Relaxed surfaces of MgScHfAlO6 (R3)

Miller indices refer to the conventional cell with roughly a = 5.1 Å, c = 13.9 Å. A slab's termination, or an adsorbate's site, needn't be the most stable one. Unless it was free, the lattice is the bulk crystal's, which may come from another functional.

A (0001) slab (3 Al, 3 Hf, 3 Mg, 18 O and 3 Sc atoms), relaxed in r2SCAN with the first 10 atoms held:
30
Lattice="5.1549 0 0 -2.5774 4.4642 0 0 0 28.1813" pbc="T T F"
Mg 0 2.976 12.12
O -0.718 1.317 13.025
O 1.796 3.185 13.025
O -1.078 4.427 13.025
Hf 2.577 1.488 13.801
Al 0 0 14.342
O 3.508 0.179 15.245
O 0.978 1.337 15.245
O 3.246 2.949 15.245
Sc 0 2.976 16.061
Mg 0 0 7.934
O 1.812 0.15 8.401
O 4.119 1.494 8.401
O 1.802 2.82 8.401
Hf 0 2.976 9.214
Al 2.577 1.488 9.528
O 0.943 1.643 10.634
O -1.626 2.826 10.634
O 0.683 4.46 10.634
Sc 0 0 11.368
Mg 2.577 1.488 16.599
O -0.9 1.698 17.736
O 1.557 2.835 17.736
O -0.656 4.395 17.736
Hf 0 0 18.582
Al 0 2.976 18.978
Sc 2.577 1.488 19.538
O 0.649 1.502 19.83
O -1.601 3.151 19.83
O 0.952 4.275 19.83

A (10-14) slab (4 Al, 4 Hf, 4 Mg, 24 O and 4 Sc atoms), relaxed in r2SCAN with the first 18 atoms held:
40
Lattice="5.1549 0 0 0 7.5351 0 0 0 25.8082" pbc="T T F"
O 0.931 3.171 10.948
O 4.374 6.97 10.858
Hf 0 1.251 11.285
Sc 0 4.988 11.325
Mg 2.577 6.58 11.7
Al 2.577 2.759 11.77
O 1.86 0.911 12.004
O 3.246 4.509 11.986
O 4.076 1.98 12.833
O 0.978 5.783 12.975
O 1.796 2.962 13.596
O 3.508 6.698 13.685
Hf 2.577 4.778 14.023
Sc 2.577 0.98 14.062
Mg 0 2.572 14.438
Al 0 6.285 14.508
O 0.669 0.501 14.724
O 4.437 4.437 14.741
O 0.993 6.343 7.583
O 1.957 3.377 8.134
O 3.486 7.263 8.27
Hf 2.432 5.398 8.447
Sc 2.489 1.439 8.679
Mg 0.157 3.176 9.047
Al 5.083 6.753 8.958
O 0.612 1.056 9.222
O 4.413 4.928 9.197
O 1.529 5.935 10.127
O 3.55 2.236 10.221
O 1.464 5.512 15.548
O 3.594 1.831 15.615
O 0.991 2.731 16.453
O 4.447 6.461 16.51
Sc 4.943 4.38 16.728
Hf 0.029 0.849 16.857
Mg 2.583 6.186 17.048
Al 2.685 2.298 17.166
O 3.104 4.165 17.384
O 1.869 0.463 17.478
O 4.083 1.756 18.156

A (10-17) slab (6 Al, 6 Hf, 6 Mg, 36 O and 6 Sc atoms), relaxed in r2SCAN with the first 24 atoms held:
60
Lattice="5.1549 0 0 -2.5774 11.3953 0 0 0 26.6369" pbc="T T F"
O 1.86 0.67 11.348
Sc 2.577 8.545 11.52
Mg 0 10.181 11.502
O 3.508 6.691 11.59
O 4.076 1.907 11.897
O 0.669 8.239 12.277
O 1.796 3.043 12.401
Hf 2.577 4.908 12.379
Al 0 6.488 12.487
O -1.599 9.713 12.93
O -0.718 4.75 13.158
Sc 2.577 1.231 13.33
Mg 0 2.867 13.312
O 0.931 10.772 13.4
O 1.499 5.987 13.707
O 0.669 0.925 14.087
O -0.781 7.124 14.211
Hf 0 8.989 14.189
Al 2.577 10.569 14.298
O 3.555 2.398 14.74
O 1.86 8.831 14.968
Sc 0 5.312 15.14
Mg 2.577 6.947 15.122
O 0.931 3.457 15.21
O -1.51 8.692 7.551
O 1.022 9.747 7.925
Hf -0.052 8.081 8.606
Al 2.629 9.563 8.733
O -1.863 11.328 8.678
O -0.557 6.088 8.802
Sc 0.084 11.235 8.803
O 3.477 1.569 9.348
O 1.93 7.92 9.536
O 0.961 2.708 9.827
Mg 2.789 6.18 9.752
Sc -0.036 4.443 9.871
O -0.946 9.229 10.031
Hf 0.004 0.94 10.41
O 3.208 4.203 10.413
O 1.682 10.433 10.466
Al 2.567 2.417 10.723
O 0.995 5.623 11.112
O -1.118 10.085 15.446
O 3.297 5.042 15.94
Hf 0.014 1.726 16.011
O 1.858 11.193 16.164
Al 2.586 3.249 16.34
O 0.99 6.587 16.419
O 1.827 1.494 16.795
Mg -0.019 11.077 16.753
O -1.601 7.645 16.93
Sc 2.306 9.24 16.936
O 4.145 2.798 17.339
O 0.432 9.289 17.577
Al 0.062 7.449 17.797
O 1.798 4.112 17.878
Hf 2.573 5.979 17.867
Mg -0.044 4.111 18.323
O -0.729 5.885 18.61
O 1.535 7.296 18.837

A (01-12) slab (3 Al, 3 Hf, 3 Mg, 18 O and 3 Sc atoms), relaxed in r2SCAN with the first 10 atoms held:
30
Lattice="5.1549 0 0 0 5.4959 0 0 0 24.8587" pbc="T T F"
O 3.246 1.303 11.253
O 4.437 4.049 11.423
Sc 0 2.004 11.672
Hf 2.577 4.794 11.699
O 0.978 0.43 12.608
O 1.499 3.316 12.561
Al 0 4.443 13.243
Mg 2.577 1.77 13.291
O 4.374 2.643 13.606
O 3.508 5.299 13.582
O 1.772 0.896 7.432
O 0.656 3.69 7.51
Hf 0.16 1.83 8.005
Sc 2.404 4.523 7.964
O 4.038 0.32 8.685
O 3.526 2.89 8.758
Al 2.681 1.405 9.514
Mg 5.054 4.289 9.535
O 0.977 2.175 9.768
O 1.771 5.091 9.781
O 0.642 4.429 14.939
O 1.88 1.693 15.071
Hf 0.024 2.409 15.551
Sc 2.51 5.054 15.627
O 4.056 0.936 16.419
O 3.626 3.518 16.495
Al 2.493 2.022 16.816
Mg 0.074 4.875 17.081
O 1.083 3.099 17.152
O 1.715 0.431 17.266

A (01-15) slab (5 Al, 5 Hf, 5 Mg, 30 O and 5 Sc atoms), relaxed in r2SCAN with the first 18 atoms held:
50
Lattice="5.1549 0 0 2.5774 8.7583 0 0 0 26.4307" pbc="T T F"
Hf 5.155 3.423 11.409
Mg 5.155 0.008 11.552
O 4.076 1.718 11.554
O 5.824 5.426 11.866
O 1.796 0.662 12.21
Sc 2.577 5.88 12.544
Al 2.577 2.444 12.654
O 3.555 4.056 12.716
O 7.015 7.834 13.196
O 0.931 3.072 13.327
Hf 5.155 8.389 13.764
Mg 5.155 4.974 13.907
O 4.076 6.684 13.91
O 3.246 1.633 14.221
O 1.796 5.628 14.565
Sc 5.155 2.087 14.899
Al 2.577 7.41 15.009
O 0.978 0.264 15.071
O 7.479 8.582 7.39
O 5.887 2.927 7.835
Sc 5.287 4.837 7.958
Al 5.058 1.395 8.193
O 1.925 5.384 8.465
O 4.522 6.641 8.511
O 3.455 1.897 8.712
Hf 2.645 7.328 8.831
Mg 2.44 3.511 9.011
O 0.694 0.527 9.612
O 4.546 4.503 9.796
Sc 2.611 0.869 10.214
O 6.167 7.76 10.246
Al 5.027 6.322 10.396
O 1.85 2.893 10.806
O 3.434 6.883 10.94
O 4.4 3.999 15.475
O 6.082 8.015 15.666
Hf 2.622 4.558 16.151
Mg 2.51 1.211 16.259
O 1.448 2.904 16.332
O 3.27 6.63 16.56
O 4.311 1.708 16.821
Sc 5.233 7.169 17.259
O 6.108 5.251 17.511
Al 5.144 3.652 17.59
O 1.796 0.176 17.824
O 3.564 4.465 17.994
Hf 5.168 0.787 18.324
Mg 2.479 6.031 18.478
O 6.784 7.764 18.72
O 5.464 2.575 19
